Relaxed structures from a DFT study of the reaction O-H* + O-ZnEt* → (O)2Zn* + C2H6 (later ligand exchange; following O-H* + ZnEt2 → O-ZnEt* + C2H6; the grafted Zn is bonded to one O and one OH of the surface) on hydroxylated bixbyite In2O3(111), with 3.4 bridging OH per nm²

They can include metastable forms and reference structures, such as a clean host or a free molecule. Learned potentials proposed many of the starting structures, and made any amorphous part.

A slab (C2H16In48O78Zn), relaxed in r2SCAN+rVV10 with the first 49 atoms held:
145
Lattice="14.3236 0 0 -7.1618 12.4046 0 0 0 25" pbc="T T F"
H 4.276 0.312 6.001
H 11.913 3.546 6
H 5.291 8.563 6
H 0.086 6.326 6.257
H -1.729 9.163 6.256
H 1.632 9.319 6.257
O 4.125 0.157 6.938
O 12.12 3.493 6.937
O 5.232 8.755 6.94
O -0.043 6.332 7.211
O 1.694 9.202 7.211
O -1.659 9.272 7.21
O 3.449 5.996 7.622
O -3.697 6.417 7.621
O 0.241 12.394 7.621
O 8.838 3.029 7.812
O 5.363 3.233 7.812
O 7.277 6.14 7.812
O 10.528 0.131 7.859
O 2.008 3.218 7.858
O 8.942 9.053 7.859
In -1.904 5.331 8.169
In 3.492 8.091 8.17
In -1.595 11.385 8.169
In 3.666 1.933 8.328
In 7.031 1.986 8.265
In 10.812 2.209 8.328
In 9.084 5.096 8.264
In 5.364 5.319 8.264
In 7 8.26 8.328
In -0.003 8.269 8.389
In 1.7 5.216 8.525
In -3.497 8.32 8.525
In 1.79 11.269 8.525
In 0.347 2.245 8.673
In -5.394 10.978 8.673
In 5.04 11.583 8.672
O 1.87 0.644 8.817
O 12.826 1.298 8.816
O 6.782 10.46 8.818
O -0.257 4.351 9.133
O 3.517 10.007 9.134
O -3.268 10.448 9.133
O 5.279 0.783 9.196
O 11.002 4.181 9.196
O 5.197 7.437 9.195
O -1.653 7.294 9.305
O 1.667 7.327 9.305
O -0.021 10.185 9.306
O 7.325 2.226 10.34
O 5.448 4.94 10.329
O 8.723 5.185 10.34
O 10.542 1.832 10.55
O 3.472 2.351 10.526
O 7.453 8.202 10.52
O 1.942 4.891 10.686
O -3.901 8.275 10.693
O 1.952 11.653 10.705
O 0.301 2.032 10.838
O -5.55 11.14 10.832
O 5.263 11.647 10.842
In 12.55 1.352 11.149
In 2.047 0.869 11.175
In 5.385 1.31 11.187
In 10.496 4.033 11.209
In 5.567 7.076 11.212
In 6.894 10.178 11.163
In 0.002 4.149 11.305
In -3.579 10.335 11.313
In 3.576 10.331 11.311
In 7.159 4.116 11.368
In 0.265 10.48 11.438
In 8.771 1.181 11.537
In 3.812 4.231 11.466
In 1.781 6.933 11.455
In 8.905 6.977 11.464
In -2.061 7.388 11.46
O -0.29 6.26 11.773
O 1.856 9.033 11.776
O -1.592 9.538 11.787
O -1.926 3.403 11.922
O 5.195 9.043 11.954
O -3.269 12.392 11.957
O 6.852 0.053 12.085
O 10.837 5.916 12.132
O 3.759 6.436 12.129
O 5.594 3.04 12.388
O 8.885 3.255 12.396
O 6.996 6.015 12.374
O 1.618 0.968 13.315
O 12.685 0.98 13.268
O 7.256 10.453 13.261
O 3.55 10.675 13.449
O 0.272 3.964 13.476
O 3.31 4.09 13.465
O 9.028 7.464 13.466
O -3.876 10.18 13.472
O 9.056 0.738 13.653
O 1.487 7.005 13.806
O -1.862 7.619 13.794
In 2.105 9.109 13.948
O 0.36 10.265 13.905
In -0.339 6.041 13.958
In -1.787 9.677 13.968
In -1.675 3.074 14.086
In 5.382 9.472 14.13
In -3.745 12.336 14.117
In 7.115 0.077 14.202
In 7.14 12.356 14.236
In 3.493 6.085 14.333
In 10.652 6.335 14.332
In 10.967 0.178 14.421
In 7.274 6.292 14.449
In 1.873 2.934 14.465
In 8.947 2.947 14.482
In 5.184 3.198 14.455
In 8.752 9.285 14.453
O -1.995 5.067 14.779
O 3.788 8.175 14.774
O -1.859 11.612 14.787
O 7.002 2.131 14.899
O 8.942 5.037 14.891
O 5.452 5.254 14.894
O 3.653 1.842 15.031
O 10.894 2.297 14.964
O 6.916 8.292 15.034
O 5.535 11.389 15.282
O 0.017 1.956 15.393
O -5.462 11.386 15.392
O 2.165 4.801 15.686
O -4.088 8.126 15.685
H -0.12 1.966 16.346
H -5.456 11.455 16.354
O 3.11 11.837 16.353
H 2.3 4.793 16.638
H -4.203 8.004 16.631
H 9.784 0.036 16.92
Zn 4.792 11.143 17.061
H 7.343 9.569 17.501
H 7.682 11.159 18.203
C 7.172 10.204 18.376
C 5.674 10.415 18.623
H 5.196 9.459 18.857
H 7.67 9.732 19.23
H 5.515 11.055 19.495

A slab (C2H16In48O78Zn), relaxed in r2SCAN+rVV10 with the first 49 atoms held:
145
Lattice="14.3236 0 0 -7.1618 12.4046 0 0 0 25" pbc="T T F"
H 4.276 0.312 6.001
H 11.913 3.546 6
H 5.291 8.563 6
H 0.086 6.326 6.257
H -1.729 9.163 6.256
H 1.632 9.319 6.257
O 4.125 0.157 6.938
O 12.12 3.493 6.937
O 5.232 8.755 6.94
O -0.043 6.332 7.211
O 1.694 9.202 7.211
O -1.659 9.272 7.21
O 3.449 5.996 7.622
O -3.697 6.417 7.621
O 0.241 12.394 7.621
O 8.838 3.029 7.812
O 5.363 3.233 7.812
O 7.277 6.14 7.812
O 10.528 0.131 7.859
O 2.008 3.218 7.858
O 8.942 9.053 7.859
In -1.904 5.331 8.169
In 3.492 8.091 8.17
In -1.595 11.385 8.169
In 3.666 1.933 8.328
In 7.031 1.986 8.265
In 10.812 2.209 8.328
In 9.084 5.096 8.264
In 5.364 5.319 8.264
In 7 8.26 8.328
In -0.003 8.269 8.389
In 1.7 5.216 8.525
In -3.497 8.32 8.525
In 1.79 11.269 8.525
In 0.347 2.245 8.673
In -5.394 10.978 8.673
In 5.04 11.583 8.672
O 1.87 0.644 8.817
O 12.826 1.298 8.816
O 6.782 10.46 8.818
O -0.257 4.351 9.133
O 3.517 10.007 9.134
O -3.268 10.448 9.133
O 5.279 0.783 9.196
O 11.002 4.181 9.196
O 5.197 7.437 9.195
O -1.653 7.294 9.305
O 1.667 7.327 9.305
O -0.021 10.185 9.306
O 7.323 2.228 10.34
O 5.446 4.94 10.329
O 8.723 5.185 10.339
O 10.543 1.831 10.549
O 3.47 2.351 10.528
O 7.454 8.203 10.519
O 1.942 4.892 10.687
O -3.9 8.276 10.693
O 1.951 11.654 10.702
O 0.299 2.032 10.839
O -5.55 11.14 10.833
O 5.264 11.648 10.841
In 2.045 0.869 11.178
In 5.384 1.31 11.187
In 12.55 1.35 11.153
In 10.497 4.032 11.209
In 5.568 7.074 11.211
In 6.895 10.179 11.163
In 0.002 4.149 11.306
In -3.58 10.335 11.313
In 3.575 10.331 11.308
In 7.158 4.116 11.368
In 0.265 10.481 11.438
In 8.769 1.183 11.533
In 3.811 4.231 11.468
In 1.782 6.934 11.457
In 8.906 6.976 11.462
In -2.06 7.388 11.46
O -0.289 6.26 11.775
O 1.857 9.034 11.777
O -1.593 9.538 11.787
O -1.926 3.4 11.925
O 5.198 9.042 11.948
O -3.271 12.392 11.957
O 6.849 0.053 12.083
O 10.84 5.915 12.13
O 3.76 6.437 12.133
O 5.592 3.041 12.388
O 8.885 3.259 12.395
O 6.996 6.015 12.373
O 1.612 0.965 13.319
O 12.683 0.974 13.275
O 7.252 10.459 13.267
O 3.558 10.675 13.439
O 0.271 3.963 13.478
O 3.309 4.091 13.468
O 9.032 7.463 13.463
O -3.877 10.181 13.474
O 9.054 0.743 13.641
O 1.488 7.01 13.809
O -1.861 7.62 13.794
O 0.359 10.267 13.899
In -0.337 6.042 13.959
In 2.106 9.118 13.953
In -1.785 9.678 13.966
In -1.677 3.072 14.089
In 5.384 9.469 14.117
In -3.745 12.336 14.114
In 7.118 0.077 14.201
In 3.491 6.088 14.337
In 10.653 6.333 14.33
In 7.132 12.356 14.251
In 10.957 0.178 14.425
In 7.275 6.288 14.448
In 1.872 2.934 14.466
In 8.946 2.945 14.48
In 5.183 3.198 14.455
In 8.753 9.281 14.451
O -1.994 5.067 14.779
O 3.788 8.182 14.781
O -1.858 11.614 14.787
O 7.001 2.132 14.898
O 8.943 5.036 14.89
O 5.451 5.255 14.893
O 3.651 1.842 15.031
O 10.892 2.295 14.966
O 6.918 8.289 15.023
O 5.521 11.38 15.306
O 0.016 1.955 15.397
O -5.464 11.388 15.401
O 2.163 4.802 15.687
O -4.089 8.122 15.685
H -0.125 1.968 16.35
O 3.013 11.746 16.266
H -5.423 11.487 16.358
H 2.293 4.799 16.639
H -4.204 7.992 16.631
H 2.516 12.308 16.867
Zn 4.671 10.904 16.974
H 6.134 8.258 17.569
H 4.428 7.94 17.744
C 5.287 8.39 18.246
C 5.043 9.87 18.569
H 5.912 10.295 19.081
H 5.484 7.807 19.152
H 4.2 9.977 19.259

A slab (C2H16In48O78Zn), relaxed in r2SCAN+rVV10 with the first 49 atoms held:
145
Lattice="14.3236 0 0 -7.1618 12.4046 0 0 0 25" pbc="T T F"
H 4.276 0.312 6.001
H 11.913 3.546 6
H 5.291 8.563 6
H 0.086 6.326 6.257
H -1.729 9.163 6.256
H 1.632 9.319 6.257
O 4.125 0.157 6.938
O 12.12 3.493 6.937
O 5.232 8.755 6.94
O -0.043 6.332 7.211
O 1.694 9.202 7.211
O -1.659 9.272 7.21
O 3.449 5.996 7.622
O -3.697 6.417 7.621
O 0.241 12.394 7.621
O 8.838 3.029 7.812
O 5.363 3.233 7.812
O 7.277 6.14 7.812
O 10.528 0.131 7.859
O 2.008 3.218 7.858
O 8.942 9.053 7.859
In -1.904 5.331 8.169
In 3.492 8.091 8.17
In -1.595 11.385 8.169
In 3.666 1.933 8.328
In 7.031 1.986 8.265
In 10.812 2.209 8.328
In 9.084 5.096 8.264
In 5.364 5.319 8.264
In 7 8.26 8.328
In -0.003 8.269 8.389
In 1.7 5.216 8.525
In -3.497 8.32 8.525
In 1.79 11.269 8.525
In 0.347 2.245 8.673
In -5.394 10.978 8.673
In 5.04 11.583 8.672
O 1.87 0.644 8.817
O 12.826 1.298 8.816
O 6.782 10.46 8.818
O -0.257 4.351 9.133
O 3.517 10.007 9.134
O -3.268 10.448 9.133
O 5.279 0.783 9.196
O 11.002 4.181 9.196
O 5.197 7.437 9.195
O -1.653 7.294 9.305
O 1.667 7.327 9.305
O -0.021 10.185 9.306
O 7.323 2.227 10.34
O 5.447 4.94 10.329
O 8.723 5.185 10.339
O 10.543 1.831 10.549
O 3.471 2.351 10.527
O 7.454 8.203 10.52
O 1.942 4.891 10.687
O -3.9 8.276 10.693
O 1.951 11.653 10.703
O 0.3 2.032 10.839
O -5.55 11.14 10.833
O 5.264 11.648 10.841
In 2.045 0.869 11.177
In 5.384 1.31 11.187
In 12.55 1.351 11.152
In 10.496 4.032 11.209
In 5.567 7.075 11.212
In 6.895 10.179 11.163
In 0.002 4.149 11.306
In -3.58 10.335 11.314
In 3.575 10.331 11.309
In 7.158 4.116 11.368
In 0.265 10.48 11.438
In 8.769 1.182 11.533
In 3.811 4.231 11.467
In 1.782 6.934 11.456
In 8.906 6.976 11.462
In -2.06 7.388 11.46
O -0.289 6.26 11.775
O 1.857 9.033 11.778
O -1.593 9.538 11.788
O -1.926 3.401 11.924
O 5.197 9.043 11.95
O -3.27 12.392 11.957
O 6.85 0.053 12.084
O 10.84 5.915 12.13
O 3.76 6.437 12.132
O 5.593 3.04 12.388
O 8.885 3.257 12.395
O 6.996 6.014 12.373
O 1.614 0.966 13.317
O 12.683 0.976 13.273
O 7.253 10.46 13.266
O 3.556 10.675 13.443
O 0.271 3.964 13.477
O 3.309 4.091 13.467
O 9.032 7.463 13.463
O -3.877 10.181 13.474
O 9.054 0.742 13.644
O 1.488 7.009 13.808
O -1.862 7.62 13.795
O 0.36 10.266 13.901
In -0.338 6.042 13.959
In 2.106 9.114 13.953
In -1.785 9.678 13.967
In -1.677 3.073 14.088
In 5.382 9.471 14.122
In -3.745 12.336 14.115
In 7.117 0.078 14.201
In 7.134 12.357 14.247
In 3.492 6.087 14.335
In 10.652 6.334 14.33
In 10.959 0.179 14.423
In 7.274 6.288 14.448
In 1.872 2.934 14.465
In 8.946 2.946 14.48
In 5.183 3.198 14.455
In 8.751 9.281 14.451
O -1.994 5.067 14.779
O 3.788 8.178 14.781
O -1.858 11.614 14.788
O 7.001 2.132 14.898
O 8.942 5.037 14.89
O 5.451 5.254 14.895
O 3.652 1.842 15.031
O 10.892 2.297 14.964
O 6.915 8.289 15.017
O 5.526 11.383 15.301
O 0.016 1.956 15.396
O -5.463 11.388 15.401
O 2.164 4.801 15.686
O -4.093 8.122 15.687
H -0.123 1.969 16.349
O 3.043 11.779 16.292
H -5.422 11.487 16.358
H 2.293 4.797 16.639
H -4.212 7.99 16.632
H 2.536 12.349 16.876
Zn 4.718 11.007 17.015
H 5.458 8.12 17.807
H 6.946 9.024 17.862
C 6.022 8.833 18.412
C 5.229 10.121 18.661
H 4.321 9.906 19.232
H 6.289 8.334 19.35
H 5.813 10.816 19.274

A slab (C2H16In48O78Zn), relaxed in r2SCAN+rVV10 with the first 49 atoms held:
145
Lattice="14.3236 0 0 -7.1618 12.4046 0 0 0 25" pbc="T T F"
H 4.276 0.312 6.001
H 11.913 3.546 6
H 5.291 8.563 6
H 0.086 6.326 6.257
H -1.729 9.163 6.256
H 1.632 9.319 6.257
O 4.125 0.157 6.938
O 12.12 3.493 6.937
O 5.232 8.755 6.94
O -0.043 6.332 7.211
O 1.694 9.202 7.21
O -1.659 9.272 7.21
O 3.449 5.996 7.622
O -3.696 6.416 7.621
O 0.241 12.394 7.621
O 8.838 3.029 7.812
O 5.363 3.233 7.812
O 7.277 6.14 7.812
O 10.528 0.13 7.859
O 2.008 3.218 7.858
O 8.942 9.052 7.859
In -1.904 5.331 8.169
In 3.492 8.091 8.17
In -1.595 11.385 8.169
In 3.666 1.933 8.328
In 7.031 1.986 8.265
In 10.812 2.209 8.328
In 9.084 5.096 8.264
In 5.364 5.319 8.264
In 7 8.26 8.328
In -0.003 8.269 8.389
In 1.7 5.216 8.525
In -3.497 8.32 8.525
In 1.79 11.269 8.525
In 0.347 2.245 8.673
In -5.394 10.978 8.673
In 5.04 11.583 8.672
O 1.87 0.644 8.817
O 12.826 1.298 8.816
O 6.782 10.46 8.818
O -0.257 4.351 9.133
O 3.517 10.007 9.134
O -3.268 10.448 9.133
O 5.279 0.783 9.196
O 11.002 4.181 9.196
O 5.198 7.437 9.195
O -1.653 7.294 9.305
O 1.667 7.327 9.305
O -0.021 10.185 9.306
O 7.325 2.226 10.34
O 5.448 4.94 10.329
O 8.723 5.185 10.339
O 10.542 1.832 10.55
O 3.472 2.351 10.526
O 7.453 8.203 10.52
O 1.942 4.891 10.686
O -3.901 8.275 10.693
O 1.952 11.653 10.705
O 0.3 2.032 10.838
O -5.55 11.14 10.832
O 5.263 11.648 10.841
In 12.55 1.353 11.149
In 2.047 0.869 11.175
In 5.385 1.31 11.187
In 10.495 4.033 11.209
In 5.567 7.077 11.212
In 6.894 10.178 11.164
In 0.002 4.149 11.305
In -3.579 10.336 11.313
In 3.576 10.331 11.311
In 7.159 4.116 11.368
In 0.266 10.48 11.438
In 8.77 1.181 11.536
In 3.812 4.231 11.465
In 1.781 6.933 11.454
In 8.905 6.977 11.464
In -2.061 7.388 11.46
O -0.291 6.26 11.773
O 1.857 9.033 11.776
O -1.592 9.538 11.787
O -1.927 3.403 11.922
O 5.196 9.044 11.955
O -3.269 12.393 11.957
O 6.852 0.053 12.085
O 10.836 5.917 12.132
O 3.759 6.435 12.128
O 5.594 3.04 12.388
O 8.885 3.255 12.396
O 6.996 6.015 12.374
O 1.618 0.968 13.314
O 12.685 0.98 13.268
O 7.255 10.453 13.262
O 3.551 10.675 13.449
O 0.272 3.964 13.476
O 3.31 4.089 13.465
O 9.027 7.466 13.466
O -3.875 10.181 13.472
O 9.056 0.738 13.652
O 1.487 7.005 13.805
O -1.862 7.619 13.793
In 2.105 9.108 13.948
O 0.361 10.265 13.906
In -0.339 6.041 13.958
In -1.786 9.677 13.967
In -1.676 3.074 14.086
In 5.381 9.473 14.133
In -3.744 12.335 14.117
In 7.115 0.078 14.201
In 7.141 12.357 14.235
In 3.492 6.084 14.332
In 10.652 6.336 14.331
In 10.966 0.179 14.419
In 7.274 6.294 14.45
In 1.873 2.934 14.465
In 8.946 2.948 14.482
In 5.184 3.198 14.454
In 8.752 9.286 14.454
O -1.995 5.067 14.779
O 3.788 8.173 14.771
O -1.858 11.612 14.788
O 7.002 2.132 14.898
O 8.942 5.038 14.891
O 5.452 5.254 14.893
O 3.653 1.842 15.03
O 10.894 2.297 14.962
O 6.917 8.293 15.036
O 5.536 11.391 15.283
O 0.018 1.957 15.393
O -5.46 11.387 15.391
O 2.163 4.801 15.685
O -4.086 8.127 15.684
H -0.115 1.967 16.348
H -5.454 11.456 16.353
O 3.115 11.845 16.355
H 2.298 4.793 16.637
H -4.198 8.007 16.631
H 9.767 0.035 16.913
Zn 4.814 11.209 17.078
H 7.412 9.739 17.59
H 7.708 11.373 18.202
C 7.227 10.415 18.43
C 5.725 10.597 18.673
H 5.277 9.644 18.967
H 7.743 10.005 19.305
H 5.551 11.283 19.507

A slab (C2H16In48O78Zn), relaxed in r2SCAN+rVV10 with the first 49 atoms held:
145
Lattice="14.3236 0 0 -7.1618 12.4046 0 0 0 27.5" pbc="T T F"
H 4.276 0.312 6.001
H 11.913 3.546 6
H 5.291 8.563 6
H 0.086 6.326 6.257
H -1.729 9.163 6.256
H 1.632 9.319 6.257
O 4.125 0.157 6.938
O 12.12 3.493 6.937
O 5.232 8.755 6.94
O -0.043 6.332 7.211
O 1.694 9.202 7.21
O -1.659 9.272 7.21
O 3.449 5.996 7.621
O -3.697 6.417 7.621
O 0.241 12.394 7.621
O 8.838 3.029 7.812
O 5.363 3.233 7.812
O 7.277 6.14 7.812
O 10.528 0.131 7.859
O 2.008 3.218 7.858
O 8.942 9.053 7.859
In -1.904 5.331 8.169
In 3.492 8.091 8.17
In -1.595 11.385 8.169
In 3.666 1.933 8.328
In 7.031 1.986 8.265
In 10.812 2.209 8.328
In 9.084 5.096 8.264
In 5.364 5.319 8.264
In 7 8.26 8.328
In -0.003 8.269 8.389
In 1.7 5.216 8.525
In -3.497 8.32 8.525
In 1.79 11.269 8.525
In 0.347 2.245 8.673
In -5.394 10.978 8.673
In 5.04 11.583 8.672
O 1.87 0.644 8.817
O 12.826 1.298 8.816
O 6.782 10.46 8.818
O -0.257 4.351 9.133
O 3.517 10.007 9.134
O -3.268 10.448 9.133
O 5.279 0.783 9.196
O 11.002 4.181 9.196
O 5.197 7.437 9.195
O -1.653 7.294 9.305
O 1.667 7.327 9.305
O -0.021 10.185 9.306
O 7.325 2.226 10.34
O 5.448 4.94 10.329
O 8.723 5.185 10.34
O 10.542 1.832 10.55
O 3.472 2.351 10.526
O 7.453 8.203 10.52
O 1.942 4.891 10.686
O -3.901 8.276 10.693
O 1.952 11.653 10.705
O 0.301 2.032 10.838
O -5.55 11.14 10.833
O 5.263 11.647 10.842
In 12.55 1.352 11.149
In 2.047 0.869 11.175
In 5.385 1.31 11.187
In 10.496 4.033 11.209
In 5.567 7.076 11.212
In 6.895 10.178 11.163
In 0.002 4.149 11.305
In -3.579 10.336 11.313
In 3.576 10.331 11.31
In 7.159 4.116 11.368
In 0.265 10.48 11.439
In 8.771 1.182 11.536
In 3.812 4.231 11.465
In 1.781 6.933 11.455
In 8.905 6.977 11.464
In -2.061 7.388 11.46
O -0.29 6.26 11.774
O 1.856 9.032 11.776
O -1.593 9.538 11.788
O -1.926 3.403 11.922
O 5.195 9.043 11.954
O -3.268 12.393 11.957
O 6.852 0.053 12.084
O 10.837 5.916 12.132
O 3.759 6.436 12.129
O 5.594 3.04 12.388
O 8.886 3.255 12.396
O 6.996 6.015 12.374
O 1.618 0.968 13.315
O 12.685 0.979 13.268
O 7.256 10.453 13.262
O 3.55 10.675 13.447
O 0.272 3.964 13.476
O 3.31 4.09 13.465
O 9.028 7.465 13.466
O -3.876 10.181 13.473
O 9.056 0.738 13.651
O 1.487 7.006 13.806
O -1.862 7.62 13.794
In 2.105 9.109 13.949
O 0.36 10.265 13.904
In -0.339 6.041 13.958
In -1.787 9.677 13.968
In -1.675 3.073 14.087
In 5.382 9.472 14.13
In -3.744 12.336 14.117
In 7.115 0.077 14.201
In 7.14 12.356 14.237
In 3.493 6.085 14.332
In 10.652 6.335 14.332
In 10.966 0.178 14.42
In 7.274 6.292 14.45
In 1.873 2.934 14.465
In 8.947 2.947 14.481
In 5.184 3.198 14.455
In 8.752 9.285 14.454
O -1.995 5.067 14.779
O 3.788 8.175 14.774
O -1.859 11.613 14.788
O 7.002 2.131 14.899
O 8.942 5.037 14.89
O 5.452 5.254 14.893
O 3.654 1.842 15.031
O 10.894 2.296 14.963
O 6.916 8.292 15.035
O 5.533 11.389 15.283
O 0.017 1.956 15.393
O -5.462 11.387 15.393
O 2.164 4.8 15.686
O -4.088 8.127 15.685
H -0.119 1.967 16.347
O 3.101 11.828 16.345
H -5.455 11.455 16.354
H 2.3 4.791 16.637
H -4.201 8.006 16.632
H 9.761 0.016 16.912
Zn 4.783 11.14 17.06
H 7.343 9.589 17.501
H 7.672 11.177 18.21
C 7.167 10.219 18.378
C 5.668 10.42 18.623
H 5.197 9.46 18.856
H 7.667 9.746 19.231
H 5.502 11.059 19.495

A slab (C2H16In48O78Zn), relaxed in r2SCAN+rVV10 with the first 49 atoms held:
145
Lattice="14.3236 0 0 -7.1618 12.4046 0 0 0 27.5" pbc="T T F"
H 4.276 0.312 6.001
H 11.913 3.546 6
H 5.291 8.563 6
H 0.086 6.326 6.257
H -1.729 9.163 6.256
H 1.632 9.319 6.257
O 4.125 0.157 6.938
O 12.12 3.493 6.937
O 5.232 8.755 6.94
O -0.043 6.332 7.211
O 1.694 9.202 7.21
O -1.659 9.272 7.21
O 3.449 5.996 7.621
O -3.697 6.417 7.621
O 0.241 12.394 7.621
O 8.838 3.029 7.812
O 5.363 3.233 7.812
O 7.277 6.14 7.812
O 10.528 0.131 7.859
O 2.008 3.218 7.858
O 8.942 9.053 7.859
In -1.904 5.331 8.169
In 3.492 8.091 8.17
In -1.595 11.385 8.169
In 3.666 1.933 8.328
In 7.031 1.986 8.265
In 10.812 2.209 8.328
In 9.084 5.096 8.264
In 5.364 5.319 8.264
In 7 8.26 8.328
In -0.003 8.269 8.389
In 1.7 5.216 8.525
In -3.497 8.32 8.525
In 1.79 11.269 8.525
In 0.347 2.245 8.673
In -5.394 10.978 8.673
In 5.04 11.583 8.672
O 1.87 0.644 8.817
O 12.826 1.298 8.816
O 6.782 10.46 8.818
O -0.257 4.351 9.133
O 3.517 10.007 9.134
O -3.268 10.448 9.133
O 5.279 0.783 9.196
O 11.002 4.181 9.196
O 5.197 7.437 9.195
O -1.653 7.294 9.305
O 1.667 7.327 9.305
O -0.021 10.185 9.306
O 7.325 2.226 10.34
O 5.448 4.94 10.329
O 8.723 5.185 10.34
O 10.542 1.832 10.55
O 3.472 2.351 10.526
O 7.453 8.202 10.52
O 1.942 4.89 10.686
O -3.901 8.276 10.693
O 1.953 11.653 10.705
O 0.301 2.032 10.838
O -5.55 11.14 10.833
O 5.263 11.648 10.842
In 12.55 1.353 11.149
In 2.047 0.869 11.175
In 5.385 1.31 11.187
In 10.497 4.033 11.21
In 5.567 7.076 11.212
In 6.894 10.178 11.163
In 0.002 4.149 11.305
In -3.58 10.335 11.314
In 3.576 10.331 11.311
In 7.159 4.116 11.368
In 0.266 10.48 11.438
In 8.77 1.182 11.536
In 3.812 4.231 11.465
In 1.781 6.932 11.455
In 8.905 6.977 11.464
In -2.061 7.388 11.46
O -0.29 6.26 11.773
O 1.857 9.033 11.776
O -1.592 9.538 11.787
O -1.926 3.403 11.922
O 5.196 9.044 11.955
O -3.268 12.393 11.958
O 6.852 0.054 12.085
O 10.837 5.916 12.132
O 3.759 6.436 12.129
O 5.594 3.04 12.388
O 8.886 3.255 12.396
O 6.996 6.015 12.374
O 1.618 0.968 13.315
O 12.686 0.98 13.268
O 7.256 10.453 13.262
O 3.55 10.675 13.449
O 0.272 3.965 13.476
O 3.31 4.09 13.465
O 9.028 7.465 13.466
O -3.875 10.18 13.472
O 9.056 0.738 13.653
O 1.487 7.005 13.806
O -1.862 7.62 13.794
In 2.105 9.108 13.948
O 0.361 10.264 13.905
In -0.339 6.041 13.957
In -1.786 9.677 13.967
In -1.674 3.073 14.087
In 5.382 9.473 14.131
In -3.744 12.336 14.118
In 7.115 0.078 14.202
In 7.14 12.356 14.236
In 3.493 6.084 14.333
In 10.652 6.335 14.331
In 10.967 0.178 14.42
In 7.274 6.293 14.45
In 1.873 2.934 14.465
In 8.947 2.947 14.482
In 5.184 3.198 14.454
In 8.753 9.285 14.453
O -1.995 5.067 14.779
O 3.788 8.174 14.774
O -1.858 11.613 14.788
O 7.002 2.132 14.899
O 8.942 5.037 14.891
O 5.453 5.254 14.894
O 3.654 1.843 15.031
O 10.895 2.296 14.964
O 6.917 8.293 15.035
O 5.534 11.39 15.282
O 0.017 1.957 15.393
O -5.46 11.388 15.392
O 2.165 4.801 15.686
O -4.087 8.126 15.685
H -0.119 1.968 16.347
H -5.454 11.457 16.353
O 3.107 11.838 16.352
H 2.306 4.789 16.637
H -4.203 8.004 16.631
H 9.773 0.033 16.915
Zn 4.791 11.16 17.065
H 7.407 9.705 17.51
H 7.671 11.305 18.221
C 7.205 10.327 18.387
C 5.698 10.466 18.629
H 5.267 9.487 18.855
H 7.722 9.873 19.24
H 5.504 11.093 19.503

A slab (H10In48O78Zn), relaxed in r2SCAN+rVV10 with the first 49 atoms held:
137
Lattice="14.3236 0 0 -7.1618 12.4046 0 0 0 27.5" pbc="T T F"
H 4.276 0.312 6.001
H 11.913 3.546 6
H 5.291 8.563 6
H 0.086 6.326 6.257
H -1.729 9.163 6.256
H 1.632 9.319 6.257
O 4.125 0.157 6.938
O 12.12 3.493 6.937
O 5.232 8.755 6.94
O -0.043 6.332 7.211
O 1.694 9.202 7.21
O -1.659 9.272 7.21
O 3.449 5.996 7.621
O -3.697 6.417 7.621
O 0.241 12.394 7.621
O 8.838 3.029 7.812
O 5.363 3.233 7.812
O 7.277 6.14 7.812
O 10.528 0.131 7.859
O 2.008 3.218 7.858
O 8.942 9.053 7.859
In -1.904 5.331 8.169
In 3.492 8.091 8.17
In -1.595 11.385 8.169
In 3.666 1.933 8.328
In 7.031 1.986 8.265
In 10.812 2.209 8.328
In 9.084 5.096 8.264
In 5.364 5.319 8.264
In 7 8.26 8.328
In -0.003 8.269 8.389
In 1.7 5.216 8.525
In -3.497 8.32 8.525
In 1.79 11.269 8.525
In 0.347 2.245 8.673
In -5.394 10.978 8.673
In 5.04 11.583 8.672
O 1.87 0.644 8.817
O 12.826 1.298 8.816
O 6.782 10.46 8.818
O -0.257 4.351 9.133
O 3.517 10.007 9.134
O -3.268 10.448 9.133
O 5.279 0.783 9.196
O 11.002 4.181 9.196
O 5.197 7.437 9.195
O -1.653 7.294 9.305
O 1.667 7.327 9.305
O -0.021 10.185 9.306
O 7.333 2.218 10.345
O 5.454 4.937 10.332
O 8.729 5.182 10.351
O 10.534 1.836 10.544
O 3.491 2.359 10.512
O 7.449 8.183 10.51
O 1.946 4.887 10.682
O -3.905 8.283 10.702
O 1.958 11.65 10.718
O 0.31 2.034 10.829
O -5.557 11.142 10.831
O 5.247 11.652 10.835
In 2.083 0.874 11.14
In 12.55 1.379 11.094
In 6.87 10.151 11.118
In 5.395 1.302 11.194
In 10.499 4.041 11.218
In 5.562 7.063 11.214
In 0.006 4.151 11.307
In -3.587 10.343 11.327
In 3.574 10.326 11.314
In 7.166 4.11 11.376
In 0.261 10.481 11.441
In 3.814 4.226 11.476
In 1.783 6.927 11.455
In 8.902 6.984 11.491
In -2.065 7.394 11.463
In 8.779 1.175 11.558
O -0.293 6.267 11.763
O 1.857 9.038 11.784
O -1.595 9.548 11.8
O -1.924 3.411 11.93
O 5.154 9.027 11.942
O -3.251 12.384 11.964
O 6.881 0.061 12.103
O 10.823 5.929 12.142
O 3.756 6.418 12.132
O 5.599 3.036 12.39
O 8.899 3.224 12.413
O 7.004 6.014 12.38
O 12.712 0.99 13.183
O 7.197 10.392 13.18
O 1.677 1.013 13.252
O 0.291 3.985 13.467
O 3.313 4.072 13.478
O 9.012 7.496 13.498
O -3.889 10.199 13.501
O 3.574 10.681 13.505
O 9.1 0.69 13.72
O 1.486 6.993 13.794
O -1.86 7.624 13.789
In 2.094 9.081 13.946
O 0.367 10.259 13.935
In -0.346 6.044 13.95
In -1.8 9.68 13.984
In -7.123 12.345 13.976
In -1.622 3.076 14.117
In 7.11 0.074 14.219
In 5.377 9.47 14.155
In -3.794 12.311 14.176
In 11.096 0.194 14.346
In 3.499 6.069 14.339
In 10.646 6.349 14.345
In 1.867 2.937 14.505
In 8.973 2.925 14.503
In 5.182 3.183 14.458
In 7.28 6.3 14.46
In 8.732 9.329 14.518
O -2.002 5.066 14.769
O 3.78 8.162 14.76
O -1.867 11.613 14.795
O 7.015 2.125 14.887
O 8.952 5.021 14.879
O 5.464 5.243 14.888
O 3.648 1.829 15.045
O 10.941 2.24 14.967
O 6.896 8.297 15.065
O 0.011 1.969 15.329
O 5.594 11.456 15.295
O -5.726 11.338 15.403
O 2.178 4.813 15.692
O -4.067 8.117 15.688
H -0.1 1.796 16.289
H 2.271 4.822 16.649
H -4.077 8.038 16.646
Zn 7.088 11.679 16.595
O -0.26 0.566 17.866
H 0.493 0.631 18.459
